Relaxed structures: Y3Si5 on Si(001), with segregated Hf

The contact is strained to fit the semiconductor's face, in one or more orientations, and the learned potential PET-MAD chose the terminations. DFT then relaxed each cell, with the semiconductor's middle held.

A periodic cell with two interfaces (Hf2Si97Y14), relaxed in r2SCAN:
113
Lattice="7.6929 0 0 0 7.6929 0 -0.6702 0.8068 38.2631" pbc="T T T"
Si 0 1.923 0.68
Si 3.846 1.923 0.68
Si 0 5.77 0.68
Si 3.846 5.77 0.68
Si 1.923 1.923 2.04
Si 5.77 1.923 2.04
Si 1.923 5.77 2.04
Si 5.77 5.77 2.04
Si 1.923 3.846 3.4
Si 5.77 3.846 3.4
Si 1.923 7.693 3.4
Si 5.77 7.693 3.4
Si 0 3.846 4.76
Si 3.846 3.846 4.76
Si 0 7.693 4.76
Si 3.846 7.693 4.76
Si 0.001 1.936 6.131
Si 3.845 1.943 6.127
Si -0.002 5.752 6.12
Si 3.839 5.754 6.141
Si 1.928 1.967 7.494
Si 5.766 1.953 7.496
Si 1.902 5.737 7.498
Si 5.779 5.733 7.495
Si 1.919 7.703 8.773
Si 5.762 7.688 8.787
Si 5.776 3.841 8.941
Si 1.915 3.85 8.944
Si 3.832 7.625 10.117
Si 0.001 7.761 10.112
Si 3.846 3.817 10.325
Si -0.001 3.852 10.366
Si 3.813 1.778 11.541
Si 0.022 5.927 11.543
Si 3.88 5.795 11.646
Si -0.014 1.854 11.699
Si 5.663 1.161 12.854
Si 1.963 1.26 12.936
Si 1.919 6.315 12.896
Si 5.85 6.492 12.858
Si 2.725 2.695 14.737
Si 0.795 5.116 14.756
Y 4.926 4.792 15.039
Si 4.631 1.297 15.067
Y -0.095 2.221 15.059
Si 7.002 6.975 15.246
Hf 2.231 7.526 15.346
Si 2.57 5.124 16.562
Si 5.447 2.75 16.971
Si 0.386 7.948 17.225
Y 5.199 7.62 17.64
Y 2.599 2.447 17.693
Y -0.035 5.075 17.695
Si 4.585 4.716 18.011
Si 2.356 7.104 18.105
Si -0.305 2.235 18.161
Si 5.77 5.646 19.827
Si 3.089 0.891 20.058
Si 1.087 2.933 20.11
Y 0.26 7.795 20.227
Y 5.482 2.754 20.265
Y 2.864 5.375 20.333
Si -0.003 4.89 20.83
Si 5.049 7.587 20.837
Si 3.161 3.033 21.976
Si 6.383 0.577 22.71
Si 0.734 6.209 22.689
Y 5.558 5.447 22.839
Y 0.45 2.946 23.013
Y 3.134 7.959 23.117
Si 5.133 2.514 23.251
Si 2.681 4.999 23.342
Si 6.16 3.734 25.003
Si 1.146 0.96 25.116
Hf 3.235 3.1 25.18
Si 3.717 5.945 25.346
Y 5.925 0.8 25.545
Y 0.802 5.784 25.613
Si 0.36 2.96 26.167
Si 3.109 0.729 26.483
Y 5.274 4.728 27.378
Si 3.142 2.764 27.903
Si 3.153 6.607 27.969
Si 7.02 7.163 28.044
Si 7.083 1.955 28.179
Si 1.321 2.635 29.401
Si 5.05 2.605 29.378
Si 1.247 6.615 29.367
Si 5.066 6.718 29.446
Si 1.199 4.635 30.683
Si 5.11 4.648 30.702
Si 1.326 0.776 30.818
Si 5.104 0.828 30.893
Si 3.146 4.649 32.068
Si 7.017 4.653 32.112
Si 3.182 0.802 32.205
Si 7.078 0.811 32.157
Si 3.176 2.73 33.503
Si 7.023 2.73 33.503
Si 3.176 6.577 33.503
Si 7.023 6.577 33.503
Si 1.253 2.73 34.863
Si 5.099 2.73 34.863
Si 1.253 6.577 34.863
Si 5.099 6.577 34.863
Si 1.253 0.807 36.223
Si 5.099 0.807 36.223
Si 1.253 4.653 36.223
Si 5.099 4.653 36.223
Si 3.176 0.807 37.583
Si 7.023 0.807 37.583
Si 3.176 4.653 37.583
Si 7.023 4.653 37.583
